Relaxed structures: Cc Cu2GeS3(010) on F-43m SiC(110)

2 cells of Cu2GeS3(010) on 6 of SiC(110), with [101] along [1-1-1]; the film is strained by +2.1% and +1.3% in the plane and −1.3% along its normal. The learned potential PET-MAD placed the film on the substrate, for up to three pairs of terminations. DFT then relaxed up to 6 Å on each side of the interface, with the rest of the substrate held and the rest of the film rigid, and the same atoms of each slab alone.

The interface (72 C, 32 Cu, 16 Ge, 48 S and 72 Si atoms), relaxed in r2SCAN+rVV10:
240
Lattice="6.1523 4.3503 0 -6.1523 8.7007 0 0 0 53.76" pbc="T T F"
C -0.002 1.129 7.437
C -3.079 5.479 7.437
C -0.002 5.479 7.437
C 3.074 5.479 7.437
C -3.079 9.83 7.437
C -0.002 9.83 7.437
Si 1.534 1.952 7.674
Si -1.542 6.303 7.674
Si 1.534 6.303 7.674
Si 4.61 6.303 7.674
Si -1.542 10.653 7.674
Si 1.534 10.653 7.674
Si -0.001 0.003 8.906
C -1.54 3.291 8.944
C 1.536 3.291 8.944
C 4.612 3.291 8.944
Si -3.077 4.353 8.906
Si -0.001 4.353 8.906
Si 3.075 4.353 8.906
C -4.616 7.641 8.944
C -1.54 7.641 8.944
C 1.536 7.641 8.944
Si -3.077 8.703 8.906
Si -0.001 8.703 8.906
C -0.002 1.084 10.488
Si 1.537 2.173 10.514
C -3.078 5.435 10.488
C -0.002 5.435 10.488
C 3.075 5.435 10.488
Si -1.539 6.523 10.514
Si 1.537 6.523 10.514
Si 4.613 6.523 10.514
C -3.078 9.785 10.488
C -0.002 9.785 10.488
Si -1.539 10.873 10.514
Si 1.537 10.873 10.514
Si -0.001 0.002 12.028
C -1.54 3.267 12.033
C 1.536 3.267 12.033
C 4.613 3.267 12.033
Si -3.077 4.353 12.028
Si -0.001 4.353 12.028
Si 3.075 4.353 12.028
C -4.616 7.617 12.033
C -1.54 7.617 12.033
C 1.536 7.617 12.033
Si -3.077 8.703 12.028
Si -0.001 8.703 12.028
C 0 1.088 13.567
Si -1.538 2.175 13.567
Si 1.538 2.175 13.567
C -3.076 5.438 13.567
C 0 5.438 13.567
C 3.076 5.438 13.567
Si -4.614 6.526 13.567
Si -1.538 6.525 13.567
Si 1.538 6.525 13.567
C -3.076 9.788 13.567
C 0 9.788 13.567
Si -1.538 10.876 13.567
Si 0 0 15.105
C -1.538 3.263 15.105
C 1.538 3.263 15.105
C 4.614 3.263 15.105
Si -3.076 4.35 15.105
Si 0 4.35 15.105
Si 3.076 4.35 15.105
C -4.614 7.613 15.105
C -1.538 7.613 15.105
C 1.538 7.613 15.105
Si -3.076 8.701 15.105
Si 0 8.701 15.105
C 0 1.088 16.643
Si -1.538 2.175 16.643
Si 1.538 2.175 16.643
C -3.076 5.438 16.643
C 0 5.438 16.643
C 3.076 5.438 16.643
Si -4.614 6.526 16.643
Si -1.538 6.525 16.643
Si 1.538 6.525 16.643
C -3.076 9.788 16.643
C 0 9.788 16.643
Si -1.538 10.876 16.643
Si 0 0 18.181
C -1.538 3.263 18.181
C 1.538 3.263 18.181
C 4.614 3.263 18.181
Si -3.076 4.35 18.181
Si 0 4.35 18.181
Si 3.076 4.35 18.181
C -4.614 7.613 18.181
C -1.538 7.613 18.181
C 1.538 7.613 18.181
Si -3.076 8.701 18.181
Si 0 8.701 18.181
C 0.001 1.091 19.715
Si -1.539 2.176 19.729
Si 1.538 2.177 19.711
C -3.078 5.438 19.714
C -0.005 5.435 19.719
C 3.077 5.433 19.734
Si -4.615 6.528 19.725
Si -1.54 6.525 19.708
Si 1.536 6.52 19.722
C -3.08 9.79 19.714
C 0.002 9.787 19.731
Si -1.538 10.874 19.723
C 1.532 3.273 21.247
Si 6.148 4.35 21.245
C -1.543 7.625 21.235
Si 3.063 8.689 21.241
C -1.549 3.255 21.281
Si -0.009 4.348 21.259
Si 3.082 4.345 21.28
C -4.623 7.608 21.269
C 1.542 7.597 21.257
Si -3.086 8.706 21.251
Si 0.008 8.695 21.273
C -1.53 11.964 21.263
Si -1.556 6.504 22.722
C -0.032 1.093 22.777
Si 1.514 2.17 22.75
C -3.093 5.437 22.758
C 0.006 5.466 22.776
Si -4.614 6.533 22.848
Si 1.56 6.53 22.828
C -3.071 9.837 22.762
Si -1.515 10.878 22.802
C 3.067 5.398 22.866
Si 4.599 6.532 22.857
C -0.012 9.756 22.857
C -1.533 3.34 24.348
Si -3.053 4.342 24.264
C -1.607 7.532 24.28
C 1.581 7.603 24.346
C -4.562 7.699 24.3
Si 0.027 8.53 24.335
Si -6.069 8.683 24.281
Si -3.056 8.756 24.296
C 1.458 3.22 24.356
Si 3.097 4.265 24.391
Si -0.02 4.455 24.353
C -1.516 11.93 24.404
S 1.138 1.834 25.51
S -2.064 6.27 25.565
Ge -1.95 10.415 25.784
Cu 1.226 6.324 25.869
Cu -4.429 6.878 26.099
S 0.111 9.563 26.234
Ge -1.377 2.778 26.318
S 3.277 5.275 26.287
S 3.251 8.381 27.682
Cu -2.128 6.13 27.848
S -5.586 8.325 27.762
Cu 1.231 1.829 27.903
S 0.212 6.13 27.898
Cu 1.006 8.232 27.904
S -2.65 10.794 27.868
Cu 4.456 4.144 27.975
S 0.354 3.042 29.633
Cu -1.979 3.107 29.564
Ge 1.302 5.222 29.611
Ge -4.855 7.416 29.634
S -2.639 7.373 29.634
Cu -1.902 9.536 29.613
S 3.524 5.262 29.713
S 0.378 9.574 29.681
Ge 1.261 1.986 31.533
S -2.677 4.08 31.5
Cu 4.224 4.077 31.497
Cu -1.928 6.252 31.497
S 0.393 6.305 31.485
S -5.76 8.48 31.485
Ge 1.261 8.511 31.533
S -2.677 10.605 31.5
Cu -1.891 2.97 33.338
S 0.4 3.003 33.299
Cu 1.184 5.145 33.312
Cu -4.968 7.32 33.312
Cu -1.891 9.495 33.338
S 0.4 9.528 33.299
S 3.478 5.176 33.353
S -2.674 7.351 33.353
Ge 4.34 4.159 35.12
Ge -1.813 6.334 35.12
Cu 1.149 1.902 35.152
S -2.685 4.131 35.167
S 0.402 6.256 35.151
S -5.751 8.431 35.151
Cu 1.149 8.428 35.152
S -2.685 10.656 35.167
S 0.399 2.992 37.012
Ge -1.815 3.073 37.044
Cu 1.148 5.165 37.009
S 3.469 5.218 36.997
Cu -5.004 7.34 37.009
S -2.684 7.393 36.997
S 0.399 9.518 37.012
Ge -1.815 9.599 37.044
Cu 1.185 1.882 38.85
S -2.676 4.09 38.811
Cu 4.26 4.057 38.824
Cu -1.892 6.232 38.824
Cu 1.185 8.408 38.85
S -2.676 10.616 38.811
S 0.402 6.264 38.865
S -5.75 8.439 38.865
Ge 1.264 5.247 40.632
Ge -4.889 7.422 40.632
Cu -1.927 2.99 40.664
S 0.392 3.043 40.679
S 3.478 5.168 40.663
S -2.674 7.343 40.663
Cu -1.927 9.515 40.664
S 0.391 9.569 40.679
S -2.669 4.075 42.521
Cu 4.228 4.077 42.535
Cu -1.925 6.252 42.535
S 0.403 6.313 42.513
S -5.749 8.488 42.513
S -2.669 10.601 42.521
Ge 1.262 2 42.559
Ge 1.262 8.525 42.559
S 0.401 3.016 44.32
S 0.401 9.542 44.32
Cu -1.918 3.043 44.433
Cu 1.198 5.187 44.375
S 3.502 5.204 44.415
Cu -4.955 7.362 44.375
S -2.65 7.379 44.415
Cu -1.918 9.569 44.433
Cu 1.462 1.547 45.653
Ge 4.49 3.757 45.727
Ge -1.663 5.932 45.727
Cu 1.462 8.072 45.653
S 0.41 6.194 46.307
S -5.743 8.37 46.307
S -2.603 4.096 46.385
S -2.603 10.622 46.385

The strained slab of Cc Cu2GeS3(010) alone (32 Cu, 16 Ge and 48 S atoms), relaxed in r2SCAN+rVV10:
96
Lattice="6.1523 4.3503 0 -6.1523 8.7007 0 0 0 33.6" pbc="T T F"
S 3.531 5.14 6.508
S -2.622 7.315 6.509
S 0.415 2.909 6.573
S 0.415 9.435 6.573
Ge -1.666 2.631 7.176
Cu 1.447 4.782 7.2
Cu -4.705 6.958 7.2
Ge -1.666 9.156 7.176
Cu 4.237 4.094 8.432
Cu -1.915 6.269 8.432
Cu 1.185 1.869 8.476
S -2.668 4.093 8.472
Cu 1.184 8.395 8.476
S -2.668 10.619 8.472
S 0.39 6.24 8.558
S -5.763 8.415 8.558
Cu -1.94 2.955 10.336
Ge 1.258 5.23 10.325
Ge -4.894 7.405 10.325
Cu -1.94 9.481 10.336
S 0.391 3.021 10.36
S 3.479 5.131 10.353
S -2.674 7.306 10.353
S 0.391 9.546 10.36
Ge 1.25 1.955 12.247
S -2.688 4.049 12.215
Cu 4.213 4.047 12.212
Cu -1.939 6.222 12.212
S 0.381 6.275 12.2
S -5.771 8.45 12.2
Ge 1.25 8.481 12.247
S -2.688 10.575 12.215
S 0.389 2.972 14.014
Cu 1.173 5.114 14.027
Cu -4.98 7.289 14.027
S 0.389 9.498 14.014
Cu -1.903 2.939 14.052
S 3.467 5.146 14.068
S -2.685 7.321 14.068
Cu -1.903 9.465 14.052
Ge 4.328 4.128 15.835
Ge -1.824 6.304 15.835
Cu 1.138 1.872 15.867
S -2.696 4.1 15.882
S 0.39 6.225 15.866
S -5.762 8.4 15.866
Cu 1.138 8.397 15.867
S -2.696 10.626 15.882
S 0.388 2.962 17.727
Cu 1.137 5.134 17.724
S 3.457 5.187 17.711
Cu -5.015 7.309 17.724
S -2.695 7.362 17.711
S 0.388 9.487 17.727
Ge -1.826 3.043 17.759
Ge -1.826 9.568 17.759
Cu 4.249 4.027 19.539
S -2.687 4.06 19.526
Cu -1.903 6.202 19.539
S -2.687 10.585 19.526
Cu 1.173 1.852 19.564
S 0.391 6.233 19.58
S -5.761 8.408 19.58
Cu 1.174 8.377 19.564
Ge 1.252 5.216 21.346
Ge -4.9 7.391 21.346
Cu -1.938 2.959 21.378
S 0.38 3.013 21.394
S 3.467 5.137 21.378
S -2.686 7.313 21.378
Cu -1.938 9.485 21.378
S 0.38 9.538 21.394
S -2.681 4.045 23.235
Cu 4.216 4.047 23.25
Cu -1.936 6.222 23.25
S 0.392 6.282 23.227
S -5.76 8.458 23.227
S -2.681 10.57 23.235
Ge 1.251 1.969 23.273
Ge 1.25 8.495 23.273
S 0.39 2.985 25.035
S 0.39 9.511 25.035
Cu -1.93 3.013 25.148
Cu 1.186 5.156 25.09
S 3.491 5.173 25.129
Cu -4.966 7.331 25.09
S -2.661 7.348 25.129
Cu -1.93 9.538 25.148
Cu 1.451 1.516 26.367
Ge 4.479 3.727 26.442
Ge -1.674 5.902 26.442
Cu 1.451 8.041 26.367
S 0.399 6.164 27.022
S -5.754 8.339 27.022
S -2.614 4.065 27.099
S -2.614 10.591 27.099
